Relaxed point defects in Mg8ZnN6 (P63/mcm)

Each is one defect in a periodic cell, named by the atoms that it adds and removes. Nearby atoms may have rearranged, and its site needn't be the most stable one. Unless it was free, the lattice is the bulk crystal's, which may come from another functional.

C in place of one N atom (CMg48N35Zn6, charge +1), relaxed in r2SCAN:
90
Lattice="8.9121 5.1454 0 0 10.2908 0 0 0 12.1677" pbc="T T T"
N 2.963 5.131 0.007
N 2.984 8.55 0.117
N 8.909 8.568 0.148
N 5.935 13.714 0.174
Mg 1.903 6.78 0.942
Mg 7.843 6.784 0.945
Mg 5.095 8.547 0.943
Mg 1.945 10.351 0.883
Mg 8.038 13.718 0.944
Mg 2.076 3.378 0.96
Mg 4.908 5.248 0.952
Mg 7.894 10.396 0.957
Mg 4.861 11.908 0.957
Mg 3.074 8.513 2.746
Mg 5.93 3.442 2.754
Mg 8.89 8.58 2.795
N 1.972 3.428 3.044
Zn 2.973 5.136 3.037
N 4.914 5.137 3.038
Zn 8.903 5.228 3.037
N 1.987 6.846 3.034
N 7.885 6.858 3.033
N 5.016 8.582 3.027
C 1.878 10.197 3.046
Zn 5.956 10.291 3.035
N 7.917 10.317 3.036
N 4.965 11.984 3.042
N 7.936 13.784 3.038
Mg 5.923 6.842 3.282
Mg 0.002 6.888 3.282
Mg 2.994 1.733 3.379
Mg 1.886 3.52 5.13
Mg 4.915 5.039 5.119
Mg 2.08 6.897 5.127
Mg 8.004 6.886 5.126
Mg 4.888 8.655 5.111
Mg 7.893 10.204 5.113
Mg 5.082 12.028 5.129
Mg 7.85 13.822 5.13
Mg 1.94 10.162 5.204
N 2.971 1.715 5.913
N 5.933 6.855 5.934
N 8.908 12.013 5.924
N 2.961 5.144 6.071
N 8.894 5.146 6.116
N 5.946 10.292 6.076
N 5.938 3.428 6.214
N 8.903 8.58 6.207
N 2.974 8.565 6.257
Mg 1.038 1.644 7.062
Mg 3.855 3.406 7.054
Mg 1.017 5.242 7.059
Mg 6.951 5.24 7.066
Mg 4.027 6.779 7.055
Mg 0.864 8.536 7.077
Mg 6.831 8.558 7.054
Mg 4.008 10.381 7.06
Mg 7 11.929 7.061
Mg 5.933 3.425 8.902
Mg 2.965 8.567 8.877
Mg 8.909 8.572 8.905
N 0.979 1.699 9.118
N 3.947 3.43 9.123
N 1 5.137 9.122
Zn 2.97 5.139 9.121
N 6.932 5.137 9.123
N 3.952 6.839 9.118
N 0.976 8.571 9.121
N 6.924 8.581 9.119
N 3.973 10.28 9.115
Zn 5.942 10.288 9.122
N 6.92 11.991 9.128
Zn 8.905 15.429 9.122
Mg 5.938 6.858 9.338
Mg 8.905 11.993 9.35
Mg 2.967 11.994 9.35
Mg 0.877 1.727 11.175
Mg 4.018 3.494 11.191
Mg 1.025 5.035 11.19
Mg 6.954 5.047 11.182
Mg 3.862 6.872 11.18
Mg 1.052 8.627 11.166
Mg 7.005 8.648 11.179
Mg 4.007 10.17 11.171
Mg 6.827 12.025 11.196
N 5.942 6.853 12.022
N 2.968 11.989 12.008
N 8.91 12.004 12.033
N 8.9 5.138 12.126
N 5.946 10.287 12.163

C in place of one N atom (CMg48N35Zn6, atomic moments summing to 0.6 μB), loosely relaxed in r2SCAN:
90
Lattice="8.9121 5.1454 0 0 10.2908 0 0 0 12.1677" pbc="T T T"
N 5.943 3.439 0.004
N 2.977 5.149 0.002
N 3.012 11.981 0.004
N 8.908 12.016 0.004
Mg 2.079 3.409 0.96
Mg 4.929 5.147 0.97
Mg 7.911 6.781 1.002
Mg 1.999 6.853 0.983
Mg 4.934 8.613 0.987
Mg 1.968 10.27 0.988
Mg 7.815 10.346 0.966
Mg 4.96 11.99 0.975
Mg 7.935 13.743 0.971
Mg 8.9 8.566 2.938
N 1.989 3.443 3.027
Mg 5.94 3.434 3.046
Zn 2.967 5.144 3.045
N 4.932 5.149 3.042
N 1.985 6.847 3.05
N 7.9 10.297 3.034
Mg 8.909 12.006 3.045
N 7.927 13.734 3.044
N 7.919 6.835 3.061
Mg 5.935 6.862 3.062
Mg 2.966 8.573 3.101
N 4.955 8.593 3.056
Zn -0.001 10.288 3.064
N 1.965 10.291 3.057
Zn 5.935 10.293 3.06
Mg 2.972 12 3.057
N 4.958 11.999 3.05
Mg 1.963 3.457 5.097
Mg 4.927 5.15 5.115
Mg 1.983 6.827 5.123
Mg 7.944 6.859 5.113
Mg 4.979 8.598 5.131
Mg 1.944 10.308 5.131
Mg 7.907 10.27 5.101
Mg 4.964 11.988 5.12
Mg 7.932 13.751 5.117
N 2.964 1.721 6.086
N 5.938 3.432 6.087
N 2.966 5.143 6.074
N 8.91 5.152 6.09
N 5.942 6.865 6.092
N 2.967 8.575 6.072
N 8.909 8.576 6.077
N 5.946 10.29 6.084
N 8.908 12.006 6.078
Mg 3.933 3.457 7.036
Mg 1.002 5.12 7.049
Mg 6.96 5.155 7.042
Mg 3.941 6.837 7.049
Mg 0.977 8.599 7.048
Mg 3.984 10.284 7.042
Mg 6.924 11.975 7.036
Mg 0.955 1.719 7.067
Mg 6.949 8.601 7.068
Zn 0.001 0.003 9.117
N 0.985 1.7 9.134
N 3.953 3.443 9.11
Mg 5.941 3.436 9.076
Zn 2.973 5.148 9.102
N 6.947 5.147 9.116
N 1.012 5.162 9.1
N 3.954 6.849 9.122
Mg 5.942 6.863 9.116
N 0.98 8.59 9.121
Mg 2.967 8.576 9.122
N 6.919 8.592 9.135
N 3.973 10.287 9.113
Zn 5.938 10.296 9.104
Mg 2.975 12.007 9.091
N 6.919 11.994 9.11
Mg 8.907 12.013 9.087
Mg 0.008 3.445 9.25
Mg 1.057 1.633 11.202
Mg 3.968 3.446 11.178
Mg 6.956 5.133 11.183
Mg 1.043 5.21 11.159
Mg 3.946 6.84 11.193
Mg 0.972 8.591 11.193
Mg 6.822 8.646 11.2
Mg 3.979 10.296 11.188
Mg 6.898 11.999 11.18
N 5.934 6.86 12.163
N 2.965 8.569 12.154
C 8.907 8.578 12.156
N 0.003 10.277 12.165
N 5.891 10.319 12.166

C in place of one N atom (CMg112N83Zn14, charge -1), relaxed in r2SCAN:
210
Lattice="5.9414 0 -12.1677 2.9707 15.4362 0 14.8535 5.1454 0" pbc="T T T"
N 8.958 1.685 -12.165
N 11.892 3.427 -12.152
N 8.958 5.171 -12.166
N 14.863 15.429 -12.166
N 17.825 17.15 -12.166
N 20.788 18.858 -12.166
Mg 7.957 3.454 -11.221
Mg 13.875 3.452 -11.198
Mg 16.798 5.144 -11.202
Mg 10.874 5.154 -11.197
Mg 7.945 6.845 -11.202
Mg 13.876 6.843 -11.203
Mg 19.806 6.82 -11.22
Mg 10.908 8.6 -11.198
Mg 16.834 8.603 -11.205
Mg 7.898 10.292 -11.2
Mg 13.837 10.289 -11.201
Mg 19.769 10.309 -11.219
Mg 10.904 11.979 -11.199
Mg 16.837 11.986 -11.199
Mg 13.876 13.74 -11.199
Mg 19.823 13.752 -11.203
Mg 10.864 15.426 -11.203
Mg 16.811 15.433 -11.201
Mg 13.882 17.117 -11.201
Mg 19.82 17.131 -11.2
Mg 22.789 18.879 -11.2
Mg 5.943 3.431 -9.318
N 4.953 1.698 -9.123
Mg 8.912 1.714 -9.144
N 7.939 3.442 -9.124
Mg 11.881 3.429 -9.132
N 13.87 3.441 -9.122
Zn 8.911 5.14 -9.131
N 10.881 5.147 -9.123
Zn 14.852 5.145 -9.127
N 16.815 5.146 -9.124
N 13.87 6.847 -9.13
Mg 5.944 6.862 -9.139
N 7.934 6.851 -9.127
Mg 11.883 6.861 -9.121
Mg 17.823 6.861 -9.141
Mg 8.915 8.578 -9.119
N 10.902 8.591 -9.122
Mg 14.853 8.576 -9.103
N 16.84 8.592 -9.134
N 7.907 10.293 -9.124
Zn 11.882 10.293 -9.124
N 13.847 10.293 -9.129
Zn 17.831 10.293 -9.133
N 19.789 10.3 -9.122
Mg 8.911 12.008 -9.119
N 10.899 11.994 -9.123
Mg 14.852 12.006 -9.12
N 16.838 11.994 -9.123
N 7.928 13.732 -9.125
Mg 11.882 13.721 -9.127
N 13.87 13.734 -9.123
Mg 17.826 13.717 -9.123
N 19.814 13.738 -9.126
Zn 8.906 15.443 -9.131
N 10.876 15.433 -9.128
Zn 14.856 15.434 -9.125
N 16.822 15.434 -9.125
Zn 20.795 15.439 -9.125
N 13.873 17.134 -9.124
N 19.812 17.14 -9.125
Mg 17.824 17.15 -9.125
Mg 20.794 18.87 -9.123
Mg 4.977 1.724 -7.065
Mg 7.901 3.452 -7.068
Mg 4.939 5.115 -7.065
Mg 10.864 5.144 -7.053
Mg 7.933 6.833 -7.056
Mg 13.878 6.834 -7.057
Mg 16.856 8.599 -7.062
Mg 7.896 10.29 -7.051
Mg 13.836 10.293 -7.055
Mg 19.818 13.736 -7.054
Mg 7.934 13.752 -7.054
Mg 10.864 15.441 -7.057
Mg 16.809 15.434 -7.052
Mg 13.871 17.131 -7.054
Mg 19.817 17.131 -7.052
Mg 16.847 18.893 -7.05
Mg 16.806 5.161 -7.049
Mg 10.918 8.597 -7.044
Mg 10.909 11.982 -7.048
Mg 16.847 11.969 -7.048
Mg 13.876 13.743 -7.049
N 11.882 3.429 -6.081
N 8.908 5.146 -6.087
N 14.852 5.148 -6.081
N 5.944 6.86 -6.083
N 11.886 6.859 -6.085
N 17.824 6.867 -6.084
N 8.913 8.576 -6.087
N 14.854 8.576 -6.137
N 5.941 10.291 -6.085
N 11.886 10.291 -6.079
N 17.824 10.285 -6.083
N 8.911 12.006 -6.085
N 14.852 12.006 -6.085
N 5.94 13.723 -6.084
N 11.882 13.721 -6.083
N 17.825 13.719 -6.084
N 8.912 15.439 -6.087
N 14.855 15.437 -6.084
N 11.88 17.15 -6.082
N 17.825 17.151 -6.082
N 5.941 3.431 -6.032
Mg 6.916 1.689 -5.112
Mg 3.939 3.454 -5.105
Mg 9.877 3.454 -5.123
Mg 6.959 5.148 -5.11
Mg 12.9 5.15 -5.111
Mg 3.951 6.824 -5.118
Mg 9.892 6.838 -5.116
Mg 15.816 6.87 -5.101
Mg 6.92 8.597 -5.117
Mg 12.896 8.597 -5.1
Mg 9.933 10.289 -5.113
Mg 15.856 10.26 -5.101
Mg 6.917 11.986 -5.116
Mg 12.864 11.98 -5.11
Mg 9.888 13.746 -5.117
Mg 15.831 13.737 -5.115
Mg 12.897 15.436 -5.119
Mg 18.842 15.432 -5.116
Mg 6.958 15.451 -5.119
Mg 15.829 17.13 -5.117
Mg 18.802 18.897 -5.113
Mg 5.942 3.43 -3.063
Mg 2.968 1.715 -3.029
N 3.954 3.444 -3.034
N 9.892 3.441 -3.046
Zn 2.967 5.146 -3.034
N 6.948 5.146 -3.037
Zn 8.912 5.146 -3.042
N 12.886 5.141 -3.04
Zn 14.856 5.146 -3.037
N 3.96 6.848 -3.044
N 9.893 6.847 -3.044
N 15.838 6.839 -3.045
Mg 5.946 6.863 -3.045
Mg 11.883 6.86 -3.027
N 6.926 8.592 -3.045
Mg 8.915 8.578 -3.035
N 12.856 8.588 -3.043
N 3.975 10.288 -3.044
Zn 5.94 10.292 -3.044
N 9.914 10.296 -3.044
Zn 11.885 10.286 -3.035
N 15.862 10.298 -3.045
N 6.921 11.995 -3.043
Mg 8.909 12.009 -3.044
N 12.864 11.995 -3.039
Mg 14.855 12.005 -3.028
Mg 5.938 13.724 -3.043
N 9.895 13.734 -3.043
Mg 11.882 13.721 -3.041
N 15.837 13.736 -3.043
Mg 17.825 13.716 -3.044
N 6.947 15.436 -3.043
Zn 8.91 15.435 -3.041
N 12.888 15.435 -3.044
Zn 14.853 15.435 -3.046
N 9.895 17.135 -3.038
Mg 11.882 17.149 -3.048
N 15.834 17.137 -3.043
Mg 17.822 17.147 -3.047
Mg 14.85 18.865 -3.048
N 18.804 18.873 -3.042
Mg 14.853 8.576 -2.845
Mg 3.96 3.453 -0.963
Mg 9.886 3.45 -0.97
Mg 6.957 5.141 -0.965
Mg 12.895 5.136 -0.966
Mg 3.96 6.84 -0.968
Mg 9.883 6.829 -0.968
Mg 6.919 8.6 -0.97
Mg 3.984 10.288 -0.968
Mg 9.923 10.303 -0.969
Mg 6.916 11.985 -0.967
Mg 12.856 11.989 -0.964
Mg 3.942 13.732 -0.967
Mg 9.89 13.746 -0.967
Mg 15.829 13.752 -0.966
Mg 6.965 15.434 -0.966
Mg 12.9 15.44 -0.969
Mg 9.89 17.13 -0.966
Mg 15.827 17.128 -0.968
Mg 0.986 1.671 -0.948
Mg 12.836 8.601 -0.946
Mg 15.884 10.309 -0.948
N 8.903 5.137 0
N 11.834 6.833 -0.002
N 5.951 6.869 0.001
N 2.978 8.583 -0.002
N 8.903 8.579 -0.016
C 14.853 8.576 -0.002
N 5.94 10.291 -0.001
N 11.839 10.32 0
N 2.969 11.993 0.001
N 8.901 12.013 -0.002
N 14.856 12.061 0
N 5.942 13.711 0
N 11.881 13.73 0.001
N 2.967 15.384 0
N 14.854 15.448 0

Li in place of one Zn atom (LiMg112N84Zn13, charge -1), relaxed in r2SCAN:
210
Lattice="5.9414 0 -12.1677 2.9707 15.4362 0 14.8535 5.1454 0" pbc="T T T"
N 11.882 3.431 -12.166
N 14.856 12.007 -12.163
N 17.824 13.723 -12.161
N 14.85 15.436 -12.166
N 17.821 17.15 -12.163
Mg 7.936 3.451 -11.197
Mg 13.877 3.454 -11.2
Mg 10.865 5.146 -11.202
Mg 16.813 5.146 -11.199
Mg 7.936 6.84 -11.201
Mg 13.878 6.839 -11.203
Mg 19.838 6.811 -11.155
Mg 10.907 8.602 -11.202
Mg 16.854 8.592 -11.198
Mg 7.9 10.301 -11.198
Mg 13.838 10.293 -11.2
Mg 19.786 10.285 -11.197
Mg 10.904 11.989 -11.198
Mg 16.851 11.98 -11.196
Mg 13.868 13.746 -11.194
Mg 19.82 13.751 -11.197
Mg 10.835 15.436 -11.154
Mg 16.801 15.437 -11.196
Mg 13.868 17.128 -11.195
Mg 19.822 17.137 -11.197
Mg 22.806 18.918 -11.156
N 4.956 1.715 -9.126
Mg 8.903 1.702 -9.126
Mg 5.934 3.419 -9.126
N 7.934 3.45 -9.125
Mg 11.882 3.434 -9.126
N 13.868 3.447 -9.127
Zn 8.911 5.147 -9.125
N 10.878 5.15 -9.127
Zn 14.859 5.146 -9.126
N 16.817 5.148 -9.128
N 13.87 6.847 -9.128
Mg 5.944 6.869 -9.125
N 7.933 6.852 -9.126
Mg 11.884 6.862 -9.126
Mg 17.844 6.863 -9.127
Mg 8.916 8.578 -9.125
N 10.904 8.589 -9.127
Mg 14.854 8.575 -9.126
N 16.837 8.588 -9.127
N 7.913 10.288 -9.126
Zn 11.883 10.296 -9.126
N 13.849 10.288 -9.125
Zn 17.834 10.282 -9.125
N 19.799 10.301 -9.126
Mg 8.903 12.022 -9.125
N 10.902 11.991 -9.125
Mg 14.858 12.002 -9.125
N 16.847 11.989 -9.124
N 7.924 13.725 -9.126
Mg 11.876 13.736 -9.126
N 13.874 13.724 -9.123
Mg 17.824 13.722 -9.125
N 19.815 13.743 -9.125
Li 8.913 15.436 -9.126
N 10.891 15.437 -9.124
Zn 14.839 15.437 -9.126
N 16.812 15.436 -9.124
Zn 20.801 15.451 -9.125
N 13.872 17.146 -9.124
N 19.802 17.143 -9.127
Mg 17.818 17.152 -9.126
Mg 20.812 18.867 -9.126
Mg 4.981 1.664 -7.097
Mg 7.934 3.449 -7.053
Mg 4.931 5.138 -7.055
Mg 10.866 5.146 -7.051
Mg 16.812 5.147 -7.056
Mg 7.937 6.839 -7.051
Mg 13.88 6.836 -7.053
Mg 10.909 8.601 -7.051
Mg 16.854 8.591 -7.055
Mg 7.902 10.303 -7.054
Mg 13.838 10.292 -7.051
Mg 10.905 11.988 -7.052
Mg 16.85 11.98 -7.053
Mg 13.868 13.745 -7.053
Mg 7.952 13.774 -7.097
Mg 19.82 13.752 -7.053
Mg 10.833 15.438 -7.095
Mg 16.802 15.439 -7.053
Mg 13.867 17.129 -7.053
Mg 19.823 17.138 -7.056
Mg 16.849 18.892 -7.053
N 5.949 3.433 -6.073
N 11.884 3.432 -6.086
N 14.85 5.147 -6.083
N 8.914 5.15 -6.082
N 5.942 6.865 -6.084
N 11.885 6.861 -6.087
N 17.82 6.856 -6.077
N 8.914 8.578 -6.082
N 14.854 8.575 -6.087
N 5.944 10.297 -6.084
N 11.887 10.287 -6.081
N 17.827 10.289 -6.084
N 8.92 12.006 -6.072
N 14.856 12.006 -6.082
N 5.936 13.728 -6.078
N 11.881 13.715 -6.072
N 17.824 13.723 -6.086
N 8.91 15.437 -6.072
N 14.85 15.439 -6.082
N 11.881 17.158 -6.071
N 17.822 17.153 -6.088
Mg 6.913 1.684 -5.118
Mg 3.956 3.437 -5.127
Mg 9.89 3.455 -5.116
Mg 6.96 5.146 -5.117
Mg 12.898 5.146 -5.112
Mg 3.95 6.838 -5.12
Mg 9.894 6.841 -5.116
Mg 15.831 6.837 -5.113
Mg 6.921 8.604 -5.119
Mg 12.864 8.595 -5.111
Mg 9.934 10.294 -5.114
Mg 15.871 10.287 -5.118
Mg 6.927 12.004 -5.126
Mg 12.858 11.982 -5.113
Mg 15.827 13.747 -5.117
Mg 9.885 13.753 -5.116
Mg 6.962 15.437 -5.115
Mg 12.882 15.436 -5.124
Mg 18.84 15.445 -5.119
Mg 15.829 17.133 -5.114
Mg 18.801 18.893 -5.113
Zn 2.975 5.145 -3.052
Zn 5.943 10.297 -3.052
Mg 2.97 1.716 -3.041
N 3.954 3.444 -3.048
Mg 5.942 3.432 -3.05
N 9.891 3.444 -3.041
N 6.946 5.148 -3.042
Zn 8.911 5.146 -3.042
N 12.887 5.146 -3.041
Zn 14.853 5.145 -3.033
N 9.895 6.848 -3.043
N 15.836 6.847 -3.041
N 3.955 6.85 -3.046
Mg 5.944 6.865 -3.049
Mg 11.884 6.86 -3.029
N 6.927 8.593 -3.044
Mg 8.915 8.577 -3.042
N 12.87 8.587 -3.036
Mg 14.858 8.575 -3.033
N 3.978 10.294 -3.046
N 9.923 10.291 -3.039
Zn 11.889 10.288 -3.032
N 15.862 10.292 -3.044
N 6.927 11.995 -3.047
Mg 8.915 12.005 -3.046
N 12.869 11.992 -3.038
Mg 14.858 12.007 -3.042
Mg 5.94 13.722 -3.042
N 9.895 13.735 -3.039
Mg 11.883 13.72 -3.044
N 15.837 13.738 -3.043
Mg 17.826 13.724 -3.049
N 6.943 15.436 -3.036
Zn 8.907 15.435 -3.041
N 12.885 15.438 -3.044
Zn 14.85 15.44 -3.042
N 9.89 17.138 -3.04
N 15.833 17.141 -3.038
Mg 11.878 17.152 -3.047
Mg 17.821 17.153 -3.038
Mg 14.85 18.869 -3.033
N 18.805 18.88 -3.041
Mg 0.978 1.685 -0.964
Mg 3.948 3.453 -0.972
Mg 9.886 3.454 -0.967
Mg 6.954 5.145 -0.969
Mg 12.908 5.147 -0.964
Mg 3.948 6.841 -0.971
Mg 9.889 6.838 -0.968
Mg 6.92 8.602 -0.97
Mg 12.872 8.585 -0.956
Mg 3.991 10.293 -0.97
Mg 9.931 10.294 -0.965
Mg 15.876 10.292 -0.969
Mg 6.92 11.986 -0.971
Mg 12.863 11.986 -0.965
Mg 9.887 13.744 -0.968
Mg 15.832 13.749 -0.968
Mg 3.946 13.751 -0.965
Mg 6.94 15.436 -0.96
Mg 12.896 15.441 -0.969
Mg 9.886 17.129 -0.969
Mg 15.838 17.143 -0.958
N 2.971 1.722 -0.005
N 8.909 5.147 -0.003
N 14.855 5.146 -0.01
N 2.974 5.15 -0.003
N 5.942 6.863 -0.003
N 11.88 6.858 -0.011
N 2.972 8.578 -0.002
N 8.913 8.578 -0.002
N 14.863 8.58 -0.011
N 5.945 10.291 -0.003
N 11.887 10.29 0.001
N 2.978 12.005 -0.012
N 14.855 12.01 0
N 5.941 13.715 -0.007
N 14.854 15.441 0
N 14.849 18.872 -0.012

Li in place of one Zn atom (LiMg112N84Zn13, atomic moments summing to 0.8 μB), loosely relaxed in r2SCAN:
210
Lattice="5.9414 0 -12.1677 2.9707 15.4362 0 14.8535 5.1454 0" pbc="T T T"
N 8.914 8.58 -12.165
N 14.855 8.578 -12.166
N 17.828 10.288 -12.166
N 14.856 12.008 -12.161
N 20.797 12.007 -12.163
N 17.825 13.721 -12.16
N 14.851 15.437 -12.165
N 20.794 15.439 -12.165
N 17.821 17.15 -12.163
Mg 7.938 3.452 -11.202
Mg 13.875 3.454 -11.203
Mg 10.868 5.148 -11.204
Mg 16.807 5.141 -11.204
Mg 7.937 6.84 -11.203
Mg 13.877 6.839 -11.204
Mg 19.83 6.812 -11.173
Mg 10.907 8.604 -11.204
Mg 16.852 8.594 -11.205
Mg 7.898 10.302 -11.202
Mg 13.839 10.294 -11.203
Mg 19.784 10.283 -11.204
Mg 10.907 11.991 -11.201
Mg 16.851 11.981 -11.202
Mg 13.871 13.747 -11.199
Mg 19.82 13.746 -11.201
Mg 10.839 15.439 -11.165
Mg 16.804 15.436 -11.199
Mg 13.873 17.13 -11.2
Mg 19.818 17.131 -11.201
Mg 22.796 18.917 -11.168
N 4.949 1.71 -9.126
Mg 8.914 1.709 -9.125
Mg 5.95 3.416 -9.124
Mg 11.883 3.435 -9.125
N 13.869 3.446 -9.126
N 7.939 3.455 -9.125
Zn 8.919 5.15 -9.125
Zn 14.85 5.144 -9.126
N 16.808 5.143 -9.127
N 10.879 5.151 -9.126
N 13.871 6.848 -9.127
Mg 5.945 6.862 -9.125
N 7.932 6.851 -9.126
Mg 11.884 6.865 -9.126
Mg 17.829 6.851 -9.127
Mg 8.915 8.58 -9.125
N 10.903 8.596 -9.126
Mg 14.853 8.575 -9.126
N 16.844 8.593 -9.126
N 7.907 10.297 -9.125
Zn 11.885 10.292 -9.125
N 13.849 10.293 -9.125
Zn 17.831 10.283 -9.124
N 19.789 10.288 -9.125
Mg 8.913 12.025 -9.125
N 10.906 11.993 -9.125
Mg 14.857 12.005 -9.125
N 16.848 11.985 -9.124
N 7.915 13.733 -9.125
Mg 11.878 13.737 -9.124
N 13.874 13.734 -9.123
Mg 17.826 13.721 -9.125
N 19.816 13.739 -9.125
Li 8.946 15.431 -9.126
N 10.889 15.446 -9.124
Zn 14.844 15.438 -9.126
N 16.811 15.433 -9.124
Zn 20.802 15.441 -9.124
N 13.877 17.145 -9.125
Mg 17.816 17.149 -9.126
N 19.801 17.131 -9.125
Mg 20.797 18.86 -9.125
Mg 4.974 1.665 -7.078
Mg 7.944 13.773 -7.083
Mg 10.838 15.442 -7.084
Mg 7.938 3.451 -7.048
Mg 4.929 5.136 -7.047
Mg 10.868 5.147 -7.048
Mg 16.807 5.143 -7.049
Mg 7.937 6.841 -7.049
Mg 13.878 6.837 -7.05
Mg 10.908 8.603 -7.048
Mg 16.852 8.592 -7.047
Mg 7.9 10.304 -7.048
Mg 13.839 10.293 -7.047
Mg 10.907 11.99 -7.048
Mg 16.85 11.982 -7.047
Mg 13.872 13.747 -7.048
Mg 19.82 13.747 -7.049
Mg 16.805 15.438 -7.049
Mg 13.872 17.13 -7.05
Mg 19.818 17.131 -7.049
Mg 16.847 18.89 -7.049
N 5.945 3.43 -6.085
N 11.882 3.433 -6.085
N 14.85 5.146 -6.082
N 8.914 5.151 -6.083
N 5.942 6.862 -6.088
N 11.884 6.864 -6.086
N 17.821 6.856 -6.085
N 8.914 8.58 -6.087
N 14.855 8.576 -6.088
N 5.944 10.295 -6.084
N 11.887 10.291 -6.083
N 17.827 10.288 -6.085
N 8.916 12.01 -6.081
N 14.856 12.007 -6.084
N 5.936 13.726 -6.083
N 11.881 13.719 -6.08
N 17.826 13.721 -6.086
N 8.908 15.439 -6.076
N 14.852 15.439 -6.083
N 11.88 17.158 -6.077
N 17.822 17.152 -6.085
Mg 6.913 1.688 -5.115
Mg 3.954 3.44 -5.121
Mg 9.889 3.455 -5.114
Mg 6.961 5.145 -5.116
Mg 12.898 5.145 -5.112
Mg 3.951 6.837 -5.117
Mg 9.892 6.841 -5.114
Mg 15.83 6.835 -5.113
Mg 6.921 8.604 -5.118
Mg 12.863 8.599 -5.111
Mg 9.933 10.297 -5.114
Mg 15.871 10.289 -5.114
Mg 6.923 12.001 -5.121
Mg 12.859 11.985 -5.113
Mg 15.828 13.748 -5.114
Mg 9.884 13.754 -5.117
Mg 6.958 15.436 -5.111
Mg 12.885 15.438 -5.122
Mg 18.84 15.441 -5.115
Mg 15.828 17.131 -5.111
Mg 18.801 18.892 -5.112
Mg 2.969 1.717 -3.037
N 3.954 3.443 -3.046
Mg 5.942 3.432 -3.043
N 9.891 3.445 -3.041
Zn 2.975 5.145 -3.047
N 6.946 5.149 -3.043
Zn 8.911 5.147 -3.043
N 12.885 5.147 -3.042
Zn 14.851 5.146 -3.035
N 3.956 6.85 -3.044
N 9.894 6.85 -3.042
N 15.835 6.847 -3.042
Mg 5.944 6.866 -3.046
Mg 11.882 6.862 -3.036
N 6.927 8.595 -3.044
Mg 8.915 8.58 -3.043
N 12.869 8.588 -3.037
Mg 14.857 8.576 -3.036
N 3.977 10.296 -3.043
Zn 5.943 10.298 -3.049
N 9.922 10.294 -3.041
Zn 11.888 10.29 -3.035
N 15.862 10.291 -3.041
N 6.926 11.998 -3.045
Mg 8.914 12.008 -3.044
N 12.869 11.994 -3.039
Mg 14.858 12.008 -3.041
Mg 5.938 13.723 -3.038
N 9.894 13.737 -3.04
Mg 11.882 13.721 -3.044
N 15.838 13.738 -3.041
Mg 17.827 13.725 -3.045
N 6.942 15.437 -3.036
Zn 8.906 15.437 -3.039
N 12.885 15.438 -3.044
Zn 14.85 15.439 -3.041
N 9.89 17.139 -3.04
N 15.832 17.142 -3.037
Mg 11.878 17.153 -3.046
Mg 17.821 17.154 -3.039
Mg 14.849 18.87 -3.037
N 18.804 18.881 -3.039
Mg 0.976 1.688 -0.967
Mg 3.948 3.454 -0.971
Mg 9.886 3.452 -0.969
Mg 6.956 5.146 -0.97
Mg 12.903 5.146 -0.968
Mg 3.949 6.842 -0.971
Mg 9.889 6.837 -0.969
Mg 6.919 8.603 -0.971
Mg 12.868 8.587 -0.962
Mg 3.99 10.297 -0.969
Mg 9.931 10.294 -0.968
Mg 15.876 10.292 -0.968
Mg 6.92 11.987 -0.97
Mg 12.863 11.984 -0.967
Mg 9.888 13.746 -0.968
Mg 3.943 13.75 -0.964
Mg 15.833 13.75 -0.967
Mg 6.943 15.438 -0.96
Mg 12.897 15.439 -0.971
Mg 9.887 17.128 -0.969
Mg 15.833 17.142 -0.961
N 2.969 1.722 -0.002
N 5.941 3.433 0
N 8.909 5.147 -0.002
N 14.851 5.147 -0.006
N 2.974 5.15 -0.001
N 5.942 6.865 -0.001
N 11.88 6.857 -0.001
N 14.858 8.576 0
N 5.945 10.294 0
N 2.973 12.008 0.001
N 5.94 13.719 0
N 14.848 18.87 -0.004
